Relaxed structures from a DFT study of HF adsorbed on amorphous SiO2 with 4.1 Si-CH3 per nm²

They can include metastable forms and reference structures, such as a clean host or a free molecule. Learned potentials proposed many of the starting structures, and made any amorphous part.

A slab (C6FH25O54Si29), relaxed in r2SCAN+rVV10 with the first 34 atoms held:
115
Lattice="12.0481 0 0 -0.1842 12.0409 0 0 0 28" pbc="T T F"
H 6.495 8.504 5
H 1.397 2.37 5.221
H 5.891 4.253 5.189
H 11.44 11.547 5.236
O 0.269 11.591 5.618
O 0.771 2.226 5.933
O 8.161 3.645 6.092
H 10.633 4.226 6.212
Si 6.606 3.958 6.436
Si 6.571 8.685 6.449
Si 0.771 0.764 6.654
O 7.192 10.182 6.744
H 2.94 4.14 6.884
Si 9.444 3.98 7.027
O 5.941 2.668 7.147
O 7.549 7.546 7.092
O 5.076 8.57 7.086
O 2.237 0.405 7.21
O 6.488 5.182 7.481
O 9.145 0.083 7.704
O 11.695 0.874 7.784
O 9.067 5.368 7.81
O 3.884 10.753 7.875
O 9.703 2.679 7.951
Si 7.654 6.183 7.968
Si 7.948 10.878 8
Si 3.326 0.06 8.346
Si 10.2 1.178 8.301
Si 4.285 9.267 8.312
O 8.806 9.659 8.647
O 2.967 8.441 8.835
O 6.863 11.426 9.101
O 5.329 9.28 9.562
O 2.308 11.819 9.685
Si 2.995 4.303 8.335
O 2.983 5.897 8.486
O 4.468 1.165 8.658
Si 5.356 2.518 8.666
O 4.363 3.743 8.985
O 1.774 3.628 9.168
O 7.337 6.451 9.53
Si 2.855 7.034 9.594
O 6.511 2.623 9.815
O 10.334 1.085 9.901
Si 9.226 9.481 10.201
O 1.424 6.832 10.342
O 10.708 10.042 10.429
O 11.702 3.274 10.583
O 4.145 7.032 10.589
Si 1.273 3.336 10.682
O 9.051 7.971 10.714
Si 7.106 11.449 10.711
O 9.013 3.139 10.822
Si 10.435 2.331 10.934
Si 4.985 8.402 10.923
Si 7.567 2.404 11.028
Si 7.706 7.091 10.967
Si 2.025 0.32 11.13
O 7.919 0.837 11.064
O 8.215 10.359 11.092
O 1.967 1.955 11.213
O 0.34 11.85 11.354
O 6.436 7.982 11.5
O 1.647 4.597 11.677
Si 11.453 10.608 11.742
O 5.889 11.204 11.744
Si 1.159 6.152 11.791
O 3.943 9.267 11.816
O 8.057 6.004 12.088
O 0.326 9.35 12.19
O 2.789 11.674 12.255
O 10.737 1.767 12.405
O 11.722 6.231 12.433
O 7.05 2.716 12.539
O 1.958 7.196 12.806
Si 3.385 10.313 12.924
O 10.415 11.189 12.859
H 10.395 4.315 13.149
H 8.914 3.453 13.29
H 3.544 7.045 13.299
Si 1.151 8.565 13.331
Si 6.001 11.173 13.407
Si 10.318 0.648 13.502
Si 8.566 5.846 13.639
F 4.428 7 13.627
C 9.483 4.245 13.742
H 7.069 9.046 13.743
H 8.31 10.293 13.693
O 8.759 0.96 13.844
O 6.213 0.657 13.925
Si 7.347 1.798 13.893
O 2.27 9.579 13.857
O 4.566 10.65 13.939
Si 11.323 6.646 14.003
O 9.737 6.959 14.006
C 7.31 10.065 14.05
O 0.068 8.036 14.396
H 6.321 5.43 14.549
H 6.764 7.114 14.697
H 0.36 0.733 14.768
H 9.755 3.964 14.758
H -0.023 4.383 14.784
C 7.149 6.098 14.785
C 11.346 0.812 15.015
H 7.302 10.1 15.143
C -0.07 5.389 15.196
H 11.182 1.772 15.507
C 7.132 2.729 15.462
H 6.114 3.118 15.508
H 0.942 5.688 15.478
H 7.819 3.549 15.639
H 11.113 0.02 15.729
H 7.446 5.94 15.824
H 11.383 5.357 16.111
H 7.241 2.005 16.274

A slab (C6FH25O54Si29), relaxed in r2SCAN+rVV10 with the first 34 atoms held:
115
Lattice="12.0481 0 0 -0.1842 12.0409 0 0 0 28" pbc="T T F"
H 6.495 8.504 5
H 1.397 2.37 5.221
H 5.891 4.253 5.189
H 11.44 11.547 5.236
O 0.269 11.591 5.618
O 0.771 2.226 5.933
O 8.161 3.645 6.092
H 10.633 4.226 6.212
Si 6.606 3.958 6.436
Si 6.571 8.685 6.449
Si 0.771 0.764 6.654
O 7.192 10.182 6.744
H 2.94 4.14 6.884
Si 9.444 3.98 7.027
O 5.941 2.668 7.147
O 7.549 7.546 7.092
O 5.076 8.57 7.086
O 2.237 0.405 7.21
O 6.488 5.182 7.481
O 9.145 0.083 7.704
O 11.695 0.874 7.784
O 9.067 5.368 7.81
O 3.884 10.753 7.875
O 9.703 2.679 7.951
Si 7.654 6.183 7.968
Si 7.948 10.878 8
Si 3.326 0.06 8.346
Si 10.2 1.178 8.301
Si 4.285 9.267 8.312
O 8.806 9.659 8.647
O 2.967 8.441 8.835
O 6.863 11.426 9.101
O 5.329 9.28 9.562
O 2.308 11.819 9.685
Si 2.996 4.304 8.335
O 2.988 5.898 8.479
O 4.468 1.165 8.658
Si 5.357 2.518 8.667
O 4.365 3.744 8.985
O 1.776 3.632 9.172
O 7.332 6.456 9.528
Si 2.854 7.031 9.592
O 6.511 2.624 9.816
O 10.33 1.083 9.901
Si 9.224 9.486 10.203
O 1.426 6.824 10.339
O 10.703 10.051 10.431
O 11.706 3.265 10.582
O 4.15 7.027 10.582
Si 1.275 3.336 10.686
O 9.046 7.974 10.717
Si 7.102 11.451 10.712
O 9.013 3.139 10.822
Si 10.435 2.328 10.936
Si 4.982 8.399 10.916
Si 7.567 2.405 11.031
Si 7.706 7.089 10.964
Si 2.029 0.322 11.131
O 7.915 0.837 11.067
O 8.206 10.356 11.092
O 1.98 1.957 11.214
O 0.34 11.865 11.348
O 6.424 7.96 11.513
O 1.644 4.596 11.682
Si 11.453 10.624 11.74
O 5.884 11.204 11.744
Si 1.162 6.156 11.797
O 3.959 9.243 11.846
O 8.062 5.991 12.074
O 0.333 9.369 12.18
O 2.794 11.663 12.248
O 10.73 1.771 12.409
O 11.703 6.218 12.412
O 7.05 2.721 12.541
O 1.927 7.195 12.813
Si 3.385 10.307 12.931
O 10.417 11.2 12.858
H 10.39 4.31 13.177
H 8.917 3.439 13.311
Si 1.16 8.562 13.306
Si 6.003 11.175 13.409
Si 10.322 0.654 13.516
Si 8.556 5.838 13.629
H 7.122 9.064 13.698
H 8.327 10.339 13.726
O 8.758 0.968 13.849
C 9.472 4.242 13.762
O 6.208 0.66 13.921
Si 7.345 1.799 13.896
O 2.262 9.582 13.861
O 4.57 10.644 13.945
Si 11.312 6.634 13.973
O 9.726 6.95 14.002
C 7.324 10.077 14.047
O 0.022 8.065 14.365
H 6.291 5.426 14.47
H 6.731 7.127 14.61
C 7.102 6.108 14.731
H 0.363 0.735 14.776
H 9.736 3.973 14.784
H -0.046 4.394 14.828
C 11.351 0.84 15.021
H 7.299 10.074 15.139
C -0.051 5.421 15.188
H 11.046 9.151 15.237
H 0.979 5.71 15.406
H 11.204 1.819 15.481
C 7.114 2.734 15.462
H 6.097 3.129 15.494
H 7.805 3.548 15.648
H 11.102 0.067 15.75
H 7.35 5.968 15.784
F 10.508 9.727 15.75
H 11.446 5.453 16.131
H 7.206 2.012 16.277

A slab (C6FH25O54Si29), relaxed in r2SCAN+rVV10 with the first 34 atoms held:
115
Lattice="12.0481 0 0 -0.1842 12.0409 0 0 0 28" pbc="T T F"
H 6.495 8.504 5
H 1.397 2.37 5.221
H 5.891 4.253 5.189
H 11.44 11.547 5.236
O 0.269 11.591 5.618
O 0.771 2.226 5.933
O 8.161 3.645 6.092
H 10.633 4.226 6.212
Si 6.606 3.958 6.436
Si 6.571 8.685 6.449
Si 0.771 0.764 6.654
O 7.192 10.182 6.744
H 2.94 4.14 6.884
Si 9.444 3.98 7.027
O 5.941 2.668 7.147
O 7.549 7.546 7.092
O 5.076 8.57 7.086
O 2.237 0.405 7.21
O 6.488 5.182 7.481
O 9.145 0.083 7.704
O 11.695 0.874 7.784
O 9.067 5.368 7.81
O 3.884 10.753 7.875
O 9.703 2.679 7.951
Si 7.654 6.183 7.968
Si 7.948 10.878 8
Si 3.326 0.06 8.346
Si 10.2 1.178 8.301
Si 4.285 9.267 8.312
O 8.806 9.659 8.647
O 2.967 8.441 8.835
O 6.863 11.426 9.101
O 5.329 9.28 9.562
O 2.308 11.819 9.685
Si 2.992 4.306 8.335
O 2.987 5.9 8.48
O 4.47 1.164 8.658
Si 5.353 2.519 8.664
O 4.362 3.744 8.984
O 1.774 3.632 9.171
O 7.333 6.455 9.527
Si 2.849 7.031 9.595
O 6.511 2.626 9.811
O 10.332 1.087 9.901
Si 9.229 9.486 10.203
O 1.422 6.82 10.341
O 10.707 10.05 10.439
O 11.71 3.267 10.592
O 4.149 7.029 10.581
Si 1.283 3.34 10.691
O 9.048 7.975 10.715
Si 7.112 11.457 10.707
O 9.015 3.145 10.818
Si 10.438 2.333 10.934
Si 4.985 8.395 10.916
Si 7.571 2.41 11.018
Si 7.71 7.087 10.963
Si 2.03 0.322 11.133
O 7.924 0.843 11.06
O 8.209 10.358 11.093
O 1.981 1.955 11.209
O 0.341 11.863 11.363
O 6.43 7.96 11.512
O 1.656 4.598 11.68
O 5.894 11.224 11.745
Si 1.171 6.158 11.809
Si 11.462 10.614 11.751
O 3.984 9.247 11.858
O 8.07 5.989 12.07
O 0.34 9.366 12.197
O 2.803 11.657 12.238
O 10.714 1.771 12.411
O 11.72 6.206 12.442
O 7.045 2.719 12.531
O 1.953 7.205 12.799
Si 3.383 10.305 12.934
O 10.412 11.193 12.864
H 10.396 4.309 13.186
H 8.915 3.445 13.295
Si 1.165 8.552 13.328
Si 6.002 11.177 13.399
Si 10.308 0.649 13.506
Si 8.568 5.842 13.626
H 7.105 9.075 13.742
H 8.324 10.337 13.696
O 8.733 0.945 13.837
C 9.472 4.238 13.76
O 6.183 0.677 13.927
Si 7.348 1.816 13.888
O 2.273 9.58 13.868
O 4.57 10.666 13.945
Si 11.325 6.649 14.004
O 9.731 6.954 14.002
C 7.327 10.097 14.053
H 4.609 1.246 14.406
O 0.059 8.044 14.387
H 6.3 5.417 14.46
H 6.721 7.121 14.586
F 3.833 1.693 14.692
C 7.104 6.108 14.719
H 0.333 0.747 14.8
H 9.726 3.96 14.781
H -0.049 4.392 14.84
C 11.315 0.83 15.029
H 7.315 10.132 15.145
C 11.957 5.408 15.226
H 11.147 1.799 15.503
C 7.106 2.741 15.455
H 6.077 3.106 15.492
H 0.922 5.703 15.507
H 7.776 3.574 15.632
H 11.069 0.05 15.753
H 7.344 5.981 15.776
H 11.356 5.405 16.139
H 7.223 2.025 16.272
